Relaxed structures: F-43m LiZnP(110) on I4/mmm Pr2O2Te(101)

5 cells of LiZnP(110) on 4 of Pr2O2Te(101), with [1-12] along [1-1-1]; the film is strained by +1.8% and −4.9% in the plane and +0.7% along its normal. The learned potential PET-MAD placed the film on the substrate, for up to three pairs of terminations. DFT then relaxed up to 6 Å on each side of the interface, with the rest of the substrate held and the rest of the film rigid, and the same atoms of each slab alone.

The interface (55 Li, 40 O, 55 P, 40 Pr, 20 Te and 55 Zn atoms), relaxed in r2SCAN+rVV10:
265
Lattice="2.0392 6.7977 0 -14.2744 6.7977 0 0 0 56" pbc="T T F"
Pr 0 0.41 7.493
Pr -10.196 7.208 7.493
Pr -6.118 7.208 7.493
Pr -2.039 7.208 7.493
O -2.039 1.417 7.631
O -12.235 8.215 7.631
O -8.157 8.215 7.631
O -4.078 8.215 7.631
Te -8.156 4.768 8.561
Te -4.078 4.768 8.561
Te 0.001 4.768 8.561
Te -10.195 11.565 8.561
O 0.001 1.121 9.604
O -10.195 7.918 9.604
O -6.117 7.918 9.604
O -2.039 7.918 9.604
Pr -2.039 2.297 9.866
Pr -12.235 9.095 9.866
Pr -8.157 9.095 9.866
Pr -4.078 9.095 9.866
Pr -10.196 6.18 11.243
Pr -6.118 6.18 11.243
Pr -2.039 6.18 11.243
Pr -12.235 12.978 11.243
O -12.235 7.368 11.547
O -8.157 7.368 11.547
O -4.078 7.368 11.547
O 0 7.368 11.547
Te -4.078 3.67 12.543
Te 0 3.67 12.543
Te -10.196 10.468 12.543
Te -6.118 10.468 12.543
O -10.196 6.763 13.516
O -6.118 6.763 13.516
O -2.039 6.763 13.516
O -12.235 13.561 13.516
Pr -2.039 1.093 13.87
Pr -12.235 7.89 13.87
Pr -8.157 7.89 13.87
Pr -4.078 7.89 13.87
Pr -10.196 5.025 15.107
Pr -6.118 5.025 15.107
Pr -2.039 5.025 15.107
Pr -12.235 11.822 15.107
O -12.235 6.152 15.461
O -8.157 6.152 15.461
O -4.078 6.152 15.461
O 0 6.152 15.461
Te -4.078 2.447 16.433
Te 0 2.447 16.433
Te -10.196 9.245 16.433
Te -6.118 9.245 16.433
O -10.196 5.54 17.406
O -6.118 5.54 17.406
O -2.039 5.54 17.406
O -12.235 12.338 17.406
Pr -12.235 6.667 17.761
Pr -8.157 6.667 17.761
Pr -4.078 6.667 17.761
Pr 0 6.667 17.761
Pr -6.118 3.801 18.997
Pr -2.039 3.801 18.997
Pr -12.235 10.599 18.997
Pr -8.157 10.599 18.997
O -8.157 4.928 19.351
O -4.078 4.928 19.351
O 0 4.928 19.351
O -10.196 11.726 19.351
Te 0 1.224 20.324
Te -10.196 8.021 20.324
Te -6.118 8.021 20.324
Te -2.039 8.021 20.324
O -6.102 4.314 21.301
O -2.022 4.292 21.297
O -12.248 11.131 21.299
O -8.171 11.148 21.289
Pr -8.139 5.449 21.633
Pr -4.058 5.442 21.634
Pr -0.017 5.482 21.65
Pr -10.21 12.287 21.643
Pr -4.051 9.343 22.94
Pr -12.249 9.447 22.936
Pr -8.182 9.384 22.859
Pr -2.001 2.584 22.969
O -6.118 10.449 23.124
O -4.034 3.682 23.185
O -10.211 10.553 23.241
O -0.012 3.777 23.296
Te -0.026 0.033 24.214
Te -2.116 6.787 24.2
Te -10.262 6.853 24.322
Te -6.246 6.854 24.412
O -8.166 10.024 25.105
O -6.074 3.278 25.151
O -12.226 10.096 25.236
O -1.993 3.163 25.369
Pr -8.132 4.291 25.351
Pr -4.075 4.335 25.406
Pr -10.163 11.152 25.492
Pr 0.007 4.365 25.55
Li -12.213 8.386 25.96
Li -8.453 8.4 25.959
Li -1.648 1.489 26.287
Li -2.9 7.337 27.212
Li -6.573 6.286 27.913
P -0.625 6.571 27.925
P -13.408 8.137 28.024
P -9.686 9.44 27.987
P -4.304 5.365 28.147
P -8.003 4.157 28.235
Zn -5.807 3.59 28.502
Zn -2.081 4.867 28.514
Zn 1.588 6.317 28.485
Zn -11.174 7.72 28.477
Zn -7.481 9.237 28.558
Zn 0.722 2.658 30.028
Zn -0.9 8.024 29.985
P -3.186 8.706 30.019
Zn -9.91 10.84 29.992
P -1.576 3.258 30.095
P -10.605 6.079 30.095
Zn -4.624 6.753 30.121
P -6.901 7.481 30.105
Li -9.242 8.105 30.14
P -12.175 11.472 30.084
Li -3.856 3.953 30.219
Li -0.18 5.308 30.167
Zn -8.344 5.474 30.177
Li -12.889 6.754 30.182
Li -5.481 9.475 30.22
Li -1.253 1.983 32.14
Zn -5.653 3.351 32.145
Zn -1.971 4.676 32.124
P -4.252 5.396 32.136
Zn 1.704 6.048 32.125
Li -6.541 6.114 32.144
P -0.581 6.732 32.108
Zn -10.971 7.418 32.133
Li -2.855 7.449 32.129
P -13.234 8.128 32.145
P -9.563 9.485 32.12
Li -11.856 10.169 32.126
Li -8.219 11.54 32.12
P -7.921 4.065 32.157
Zn -7.303 8.821 32.17
Zn 0.667 2.667 34.158
P -1.603 3.356 34.158
Li -3.889 4.044 34.157
Zn -8.306 5.386 34.158
Li -0.218 5.403 34.157
P -10.575 6.075 34.158
Zn -4.635 6.746 34.158
Li -12.861 6.763 34.157
P -6.905 7.434 34.158
Li -9.191 8.123 34.157
Zn -0.964 8.105 34.158
P -3.234 8.794 34.158
Li -5.52 9.482 34.157
Zn -9.937 10.824 34.158
P -12.207 11.513 34.158
Li -1.238 2.005 36.182
Zn -5.655 3.347 36.183
P -7.924 4.036 36.184
Zn -1.984 4.706 36.183
P -4.254 5.395 36.184
Li -6.54 6.083 36.182
Zn 1.686 6.066 36.183
P -0.583 6.755 36.184
Zn -10.957 7.426 36.183
Li -2.869 7.443 36.182
P -13.226 8.114 36.184
Zn -7.286 8.785 36.183
P -9.556 9.474 36.184
Li -11.841 10.162 36.182
Li -8.171 11.521 36.182
Zn 0.667 2.667 38.209
P -1.603 3.356 38.209
Li -3.889 4.044 38.208
Zn -8.306 5.386 38.209
Li -0.218 5.403 38.208
P -10.575 6.075 38.209
Zn -4.635 6.746 38.209
Li -12.861 6.763 38.208
P -6.905 7.434 38.209
Li -9.191 8.123 38.208
Zn -0.964 8.105 38.209
P -3.234 8.794 38.209
Li -5.52 9.482 38.208
Zn -9.937 10.824 38.209
P -12.207 11.513 38.209
Li -1.238 2.005 40.233
Zn -5.655 3.347 40.234
P -7.924 4.036 40.234
Zn -1.984 4.706 40.234
P -4.254 5.395 40.234
Li -6.54 6.083 40.233
Zn 1.686 6.066 40.234
P -0.583 6.755 40.234
Zn -10.957 7.426 40.234
Li -2.869 7.443 40.233
P -13.226 8.114 40.234
Zn -7.286 8.785 40.234
P -9.556 9.474 40.234
Li -11.841 10.162 40.233
Li -8.171 11.521 40.233
Zn 0.667 2.667 42.259
P -1.603 3.356 42.259
Li -3.889 4.044 42.258
Zn -8.306 5.386 42.259
Li -0.218 5.403 42.258
P -10.575 6.075 42.259
Zn -4.635 6.746 42.259
Li -12.861 6.763 42.258
P -6.905 7.434 42.259
Li -9.191 8.123 42.258
Zn -0.964 8.105 42.259
P -3.234 8.794 42.259
Li -5.52 9.482 42.258
Zn -9.937 10.824 42.259
P -12.207 11.513 42.259
Li -1.249 2.01 44.276
Zn -5.656 3.356 44.265
P -7.927 4.04 44.259
Zn -1.985 4.716 44.265
P -4.256 5.399 44.259
Li -6.551 6.089 44.276
Zn 1.685 6.075 44.265
P -0.586 6.759 44.259
Zn -10.958 7.435 44.265
Li -2.88 7.448 44.276
P -13.229 8.118 44.259
Zn -7.287 8.794 44.265
P -9.558 9.478 44.259
Li -11.853 10.167 44.276
Li -8.182 11.527 44.276
Li -3.868 4.01 46.224
Li -0.198 5.37 46.224
Li -12.841 6.729 46.224
Li -9.17 8.089 46.224
Li -5.5 9.448 46.224
Zn 0.682 2.619 46.332
P -1.589 3.324 46.326
Zn -8.29 5.338 46.332
P -10.561 6.043 46.326
Zn -4.62 6.697 46.332
P -6.891 7.402 46.326
Zn -0.949 8.057 46.332
P -3.22 8.762 46.326
Zn -9.921 10.776 46.332
P -12.193 11.481 46.326
Zn -5.772 3.666 47.906
Zn -2.101 5.025 47.906
Zn 1.569 6.385 47.906
Zn -11.074 7.744 47.906
Zn -7.403 9.104 47.906
P -7.976 4.035 48.351
P -4.305 5.394 48.351
P -0.634 6.754 48.351
P -13.277 8.113 48.351
P -9.607 9.473 48.351
Li -1.333 2.048 48.532
Li -6.635 6.127 48.532
Li -2.965 7.486 48.532
Li -11.937 10.205 48.532
Li -8.267 11.565 48.532

The strained slab of F-43m LiZnP(110) alone (55 Li, 55 P and 55 Zn atoms), relaxed in r2SCAN+rVV10:
165
Lattice="2.0392 6.7977 0 -14.2744 6.7977 0 0 0 34.56" pbc="T T F"
Li -1.294 2.048 6.915
Li -6.596 6.125 6.915
Li -2.925 7.485 6.915
Li -11.898 10.205 6.915
Li -8.228 11.563 6.914
P -7.93 4.026 7.11
P -4.259 5.386 7.11
P -0.588 6.745 7.11
P -13.232 8.105 7.11
P -9.561 9.464 7.11
Zn -5.726 3.652 7.579
Zn -2.055 5.012 7.579
Zn 1.616 6.371 7.579
Zn -11.028 7.731 7.579
Zn -7.357 9.09 7.58
Zn 0.73 2.612 9.134
Zn -8.243 5.331 9.134
Zn -4.572 6.691 9.134
Zn -0.901 8.05 9.134
Zn -9.874 10.769 9.134
P -1.541 3.316 9.162
Li -3.825 4.006 9.248
Li -0.154 5.365 9.248
P -10.513 6.035 9.162
Li -12.797 6.725 9.248
P -6.843 7.394 9.162
Li -9.127 8.084 9.248
P -3.172 8.754 9.162
Li -5.456 9.444 9.248
P -12.145 11.473 9.162
Li -1.205 2 11.205
Zn -5.608 3.339 11.222
P -7.88 4.027 11.219
Zn -1.938 4.698 11.222
P -4.209 5.387 11.219
Li -6.506 6.078 11.205
Zn 1.733 6.058 11.222
P -0.539 6.746 11.219
Zn -10.91 7.418 11.222
Li -2.836 7.438 11.205
P -13.182 8.106 11.219
Zn -7.24 8.777 11.222
P -9.511 9.465 11.219
Li -11.808 10.157 11.205
Li -8.138 11.517 11.205
Zn 0.715 2.654 13.233
P -1.555 3.343 13.233
Li -3.841 4.031 13.232
Zn -8.258 5.373 13.233
Li -0.171 5.39 13.232
P -10.528 6.062 13.233
Li -12.813 6.75 13.232
Zn -4.588 6.732 13.233
P -6.857 7.421 13.233
Li -9.143 8.109 13.232
Zn -0.917 8.092 13.233
P -3.186 8.781 13.233
Li -5.472 9.469 13.232
Zn -9.889 10.811 13.233
P -12.159 11.5 13.233
Li -1.19 1.991 15.257
Zn -5.607 3.334 15.258
P -7.877 4.022 15.258
Zn -1.937 4.693 15.258
P -4.206 5.382 15.258
Li -6.492 6.07 15.257
Zn 1.734 6.053 15.258
P -0.535 6.741 15.258
Zn -10.909 7.412 15.258
Li -2.822 7.429 15.257
P -13.179 8.101 15.258
Zn -7.238 8.772 15.258
P -9.508 9.46 15.258
Li -11.794 10.149 15.257
Li -8.123 11.508 15.257
Zn 0.715 2.654 17.283
P -1.555 3.343 17.283
Li -3.841 4.031 17.282
Zn -8.258 5.373 17.283
Li -0.171 5.39 17.282
P -10.528 6.062 17.283
Li -12.813 6.75 17.282
Zn -4.588 6.732 17.283
P -6.857 7.421 17.283
Li -9.143 8.109 17.282
Zn -0.917 8.092 17.283
P -3.186 8.781 17.283
Li -5.472 9.469 17.282
Zn -9.889 10.811 17.283
P -12.159 11.5 17.283
Li -1.19 1.991 19.307
Zn -5.607 3.334 19.308
P -7.877 4.022 19.308
Zn -1.937 4.693 19.308
P -4.206 5.382 19.308
Li -6.492 6.07 19.307
Zn 1.734 6.053 19.308
P -0.535 6.741 19.308
Zn -10.909 7.412 19.308
Li -2.822 7.429 19.307
P -13.179 8.101 19.308
Zn -7.238 8.772 19.308
P -9.508 9.46 19.308
Li -11.794 10.149 19.307
Li -8.123 11.508 19.307
Zn 0.715 2.654 21.333
P -1.555 3.343 21.334
Li -3.841 4.031 21.332
Zn -8.258 5.373 21.333
Li -0.171 5.39 21.332
P -10.528 6.062 21.334
Li -12.813 6.75 21.332
Zn -4.588 6.732 21.333
P -6.857 7.421 21.334
Li -9.143 8.109 21.332
Zn -0.917 8.092 21.333
P -3.186 8.781 21.334
Li -5.472 9.469 21.332
Zn -9.889 10.811 21.333
P -12.159 11.5 21.334
Zn -5.608 3.343 23.34
P -7.879 4.027 23.334
Zn -1.938 4.703 23.34
P -4.209 5.386 23.334
Zn 1.733 6.062 23.34
P -0.538 6.746 23.334
Zn -10.91 7.422 23.34
P -13.181 8.105 23.334
Zn -7.239 8.781 23.34
P -9.511 9.465 23.334
Li -1.201 1.997 23.35
Li -6.503 6.075 23.35
Li -2.833 7.435 23.35
Li -11.805 10.154 23.35
Li -8.134 11.514 23.35
Li -3.821 3.997 25.298
Li -0.15 5.356 25.298
Li -12.793 6.716 25.298
Li -9.122 8.076 25.298
Li -5.452 9.435 25.298
Zn 0.73 2.605 25.407
P -1.541 3.311 25.4
Zn -8.242 5.325 25.407
P -10.514 6.03 25.4
Zn -4.572 6.684 25.407
P -6.843 7.389 25.4
Zn -0.901 8.044 25.407
P -3.173 8.749 25.4
Zn -9.874 10.763 25.407
P -12.145 11.468 25.4
Zn -5.724 3.652 26.981
Zn -2.054 5.012 26.981
Zn 1.617 6.371 26.981
Zn -11.026 7.731 26.981
Zn -7.356 9.09 26.981
P -7.928 4.021 27.426
P -4.257 5.381 27.426
P -0.587 6.741 27.426
P -13.23 8.1 27.426
P -9.559 9.46 27.426
Li -1.286 2.035 27.606
Li -6.588 6.114 27.606
Li -2.917 7.473 27.606
Li -11.89 10.192 27.606
Li -8.219 11.552 27.606
